Relaxed structures: amorphous Si62Ca38 oxide

A learned potential made each cell by melting and quenching, and DFT then relaxed it at 0 K.

A cell of the glass, with its volume free (Ca15O63Si24), relaxed in r2SCAN+rVV10:
102
Lattice="11.2821 0 0 0 11.2821 0 0 0 11.2821" pbc="T T T"
O 8.23 2.422 0.101
O 2.493 10.077 0.134
O 1.989 1.378 0.334
O 6.099 4.221 0.308
O 8.854 5.174 0.34
O 7.236 10.018 0.387
Si 0.961 5.615 0.618
O 11.255 10.821 0.755
Si 6.894 2.884 0.87
Ca 7.206 6.334 0.992
O 5.746 1.783 1.103
O 1.991 4.662 1.333
Ca 3.71 7.953 1.266
O 11.215 6.235 1.744
Ca 0.166 8.786 1.694
Si 6.966 9.903 2.002
Ca 0.882 2.541 2.152
O 5.353 9.436 2.338
O 7.402 3.31 2.38
O 7.437 8.333 2.473
O 5.196 6.788 2.747
O 10.118 3.135 2.827
O 7.448 11.134 2.819
Ca 3.692 4.812 2.921
O 8.871 5.455 3.033
O 2.227 8.22 2.954
Si 10.364 6.081 3.121
Si 8.754 3.802 3.201
Si 5.952 8.108 3.22
Ca 6.155 1.517 3.388
O 10.165 7.66 3.474
O 1.123 0.968 3.735
O 1.866 3.727 3.945
O 11.063 9.889 3.866
O 4.793 3.332 4.173
O 11.203 5.484 4.353
O 2.523 6.137 4.539
Si 2.333 7.78 4.494
Si 0.339 11.221 4.638
O 8.159 3.648 4.729
Si 10.722 8.526 4.729
O 6.077 8.497 4.758
Si 1.385 4.962 4.864
O 10.305 0.72 5.266
O 0.914 8.032 5.298
O 3.509 8.437 5.405
Ca 1.339 2.274 5.681
Si 4.704 2.869 5.699
O 6.276 2.161 5.888
O 3.557 1.814 6.037
O 9.823 8.677 6.007
Si 5.014 8.801 5.992
O 1.208 10.826 5.971
Si 7.667 3.087 6.138
O 1.35 4.468 6.377
O 5.028 10.343 6.434
Si 9.374 0.67 6.603
O 8.158 10.95 6.626
O 8.849 2.205 6.763
O 4.614 4.005 6.918
O 5.604 7.863 7.143
Ca 3.127 11.233 7.068
Ca 7.871 8.813 7.234
O 7.172 4.144 7.262
Ca 0.094 9.425 7.482
O 10.488 0.37 7.808
Ca 6.435 0.464 7.926
O 1.266 2.049 8.117
Si 5.786 3.839 8.098
Ca 2.344 4.08 8.359
O 5.62 2.427 8.818
O 9.537 9.051 8.806
Si 0.204 1.14 8.869
O 2.656 6.193 8.868
Ca 4.875 7.179 9.035
O 0.418 7.792 9.113
O 6.799 9.879 9.074
O 8.224 1.093 9.219
O 5.577 5.056 9.171
O 2.836 8.653 9.299
O 3.845 11.184 9.277
O 9.259 3.799 9.379
O 9.539 6.402 9.352
Si 1.872 7.316 9.633
O 0.93 11.123 9.603
Si 10.118 7.867 9.731
Si 8.964 2.297 9.928
O 10.537 1.714 10.083
Si 3.504 9.899 10.131
Si 9.697 5.08 10.307
O 3.641 3.786 10.367
Si 6.506 9.164 10.444
O 6.832 7.618 10.475
Ca 9.326 10.637 10.531
Ca 4.145 1.706 10.721
Si 4.833 4.79 10.666
O 0.072 4.999 10.664
O 4.842 9.213 10.779
O 10.072 8.362 11.242
O 4.518 6.23 11.278
O 1.682 7.04 11.275
Si 1.288 11.274 11.269

A cell of the glass, with its volume free (Ca15O63Si24), relaxed in r2SCAN+rVV10:
102
Lattice="11.2367 0 0 0 11.2367 0 0 0 11.2367" pbc="T T T"
O 3.151 1.762 0.216
O 9.618 7.035 0.184
O 9.874 2.71 0.276
Si 0.224 10.413 0.269
O 2.961 4.54 0.623
Ca 8.149 11.048 0.643
Si 1.625 5.484 0.692
O 10.066 9.851 0.746
O 0.677 0.648 0.825
Ca 7.643 3.337 0.866
O 5.402 3.595 0.876
O 1.332 9.348 0.858
O 0.318 4.538 0.979
Si 2.969 9.599 1.052
Ca 5.105 1.336 1.221
Si 2.17 1.118 1.267
Si 4.306 4.481 1.558
Ca 7.416 6.746 1.714
O 3.051 11.068 1.792
O 4.506 6.101 1.926
O 6.255 10.825 1.86
Ca 10.747 7.864 1.954
O 1.823 6.414 2.073
O 3.496 8.494 2.102
O 8.444 1.56 2.253
Ca 10.612 2.615 2.434
O 1.824 2.162 2.501
Si 3.277 6.987 2.589
O 7.108 4.857 2.849
O 3.904 3.785 2.988
O 9.043 7.042 3.323
O 7.314 8.875 3.259
Si 6.522 10.31 3.319
Si 2.821 2.817 3.635
O 9.537 4.08 3.712
O 9.983 9.386 3.799
Si 8.322 1.433 3.858
Si 8.729 8.43 4.042
Si 7.973 4.345 4.082
O 5.12 10.102 4.123
O 7.466 0.07 4.222
O 3.262 6.932 4.175
O 3.607 1.603 4.383
O 7.42 2.705 4.432
O 9.829 1.439 4.491
O 1.767 10.842 4.459
O 1.874 3.61 4.675
Ca 10.941 10.796 5.176
Si 2.7 0.535 5.296
O 7.881 4.919 5.621
Si 3.099 7.433 5.694
O 8.251 8.505 5.67
Si 4.892 9.889 5.694
Ca 9.952 3.557 5.878
O 1.678 8.158 5.974
O 4.393 8.386 6.008
O 1.786 1.553 6.237
Si 1.88 3.196 6.28
O 3.803 10.972 6.264
O 6.285 10.16 6.471
Ca 6.48 3.064 6.616
O 3.162 6.112 6.597
Si 7.826 9.708 6.698
O 8.912 10.923 6.712
O 3.349 3.516 6.951
O 0.67 3.955 6.959
O 8.572 2.348 7.14
O 5.518 5.006 7.297
Ca 7.175 6.531 7.307
O 0.693 10.17 7.353
Si 3.94 4.994 7.491
Si 1.236 8.589 7.526
Si 9.086 0.993 7.766
O 10.677 1.044 8.092
O 0.076 7.672 8.123
O 7.83 9.059 8.178
O 5.751 1.815 8.41
O 2.588 8.617 8.387
Si 0.675 0.084 8.557
Ca 0.79 5.518 8.701
Ca 3.759 10.466 8.825
O 2.083 0.726 8.888
O 3.336 5.143 8.967
O 8.565 6.627 8.994
O 5.609 7.984 9.033
O 8.221 0.597 9.08
O 5.981 10.612 9.345
Si 6.611 0.925 9.406
Si 6.677 9.089 9.45
Ca 2.986 2.865 9.571
Ca 9.695 8.541 9.669
O 0.915 3.422 9.931
Ca 3.611 7.304 9.88
O 0.14 10.439 9.867
O 10.088 4.857 9.968
Si 8.917 5.949 10.408
O 1.54 6.466 10.691
O 7.581 9.053 10.76
O 6.709 1.397 10.941
Si 10.896 3.734 10.854
O 3.698 9.492 10.894
O 7.683 5.319 11.203

A cell of the glass, with its volume free (Ca15O63Si24), relaxed in r2SCAN+rVV10:
102
Lattice="11.124 0 0 0 11.124 0 0 0 11.124" pbc="T T T"
Si 5.801 7.841 0.059
Ca 10.847 0.536 0.164
Si 6.661 4.899 0.178
O 11.092 9.412 0.433
Ca 7.594 1.851 0.733
O 8.131 4.467 0.74
O 7.037 8.736 0.713
O 8.669 10.717 0.7
Si 9.619 5.187 0.933
O 3.039 5.411 0.915
O 1.801 7.606 1.091
O 4.563 7.658 1.087
O 4.982 1.668 1.289
O 1.005 2.278 1.301
O 5.717 4.599 1.454
O 9.687 6.651 1.527
Si 3.2 6.927 1.542
Ca 3.238 3.094 1.778
Ca 9.29 8.822 1.945
O 10.544 4.357 2.04
O 9.583 1.956 2.086
Si 10.995 2.8 2.271
O 7.325 0.748 2.775
Si 6.014 4.429 3.06
O 3.236 6.822 3.13
Si 8.828 0.952 3.201
O 9.866 10.833 3.162
O 7.394 3.545 3.276
O 0.263 8.806 3.405
Ca 0.029 6.642 3.483
O 4.707 3.675 3.572
Ca 5.317 1.235 3.716
O 2.991 1.742 3.652
O 6.36 5.867 3.713
O 0.354 2.57 3.842
Si 10.978 10.122 4.161
O 1.078 0.049 4.439
Si 1.604 1.625 4.403
O 8.839 7.902 4.388
O 8.874 1.761 4.628
O 2.058 5.092 4.721
Si 3.026 6.348 4.665
O 5.619 8.144 4.71
Si 7.807 3.04 4.807
Si 5.9 6.594 5.097
O 4.811 10.7 5.275
O 4.421 5.905 5.417
O 7.395 9.966 5.415
O 6.417 2.684 5.522
O 2.595 7.722 5.455
Si 8.746 9.023 5.54
O 10.068 10.04 5.521
Si 5.823 9.487 5.625
Ca 3.708 3.6 5.693
O 8.733 4.05 5.671
O 0.061 6.985 5.721
O 1.782 1.991 5.975
Ca 9.135 6.256 6.228
Ca 10.537 2.549 6.3
Ca 2.707 10.79 6.336
O 6.801 6.279 6.378
Si 1.262 7.746 6.42
O 8.862 8.405 7.042
O 1.149 9.252 6.96
O 5.643 9.041 7.174
Ca 6.957 3.972 7.441
O 9.84 0.973 7.732
O 1.819 6.879 7.755
O 4.733 3.569 7.884
O 10.75 5.566 8.119
Ca 10.369 9.984 8.09
O 7.352 1.802 8.334
O 9.464 3.394 8.339
Ca 7.184 7.729 8.392
Ca 3.817 8.11 8.428
O 3.53 10.546 8.414
Ca 6.06 11.005 8.396
O 8.222 5.641 8.644
Si 8.91 1.833 8.738
Si 0.869 6.25 8.909
Si 9.56 4.869 9.022
Si 4.858 3.189 9.416
O 7.948 9.778 9.395
O 1.075 0.103 9.487
O 4.912 1.595 9.687
O 1.634 5.113 9.747
O 4.033 6.225 9.664
Si 2.524 10.596 9.687
O 5.481 8.558 9.808
O 0.326 7.411 9.902
O 6.242 3.855 10.112
O 2.305 8.995 10.103
O 9.196 1.727 10.304
O 3.633 3.63 10.408
Si 3.117 5.184 10.388
O 10.144 4.935 10.533
O 6.594 6.434 10.878
Si 7.54 10.047 10.931
O 6.204 11.058 10.905
O 3.378 0.017 11.017
Si 1.049 8.412 11.002
Si 4.799 0.767 11.115
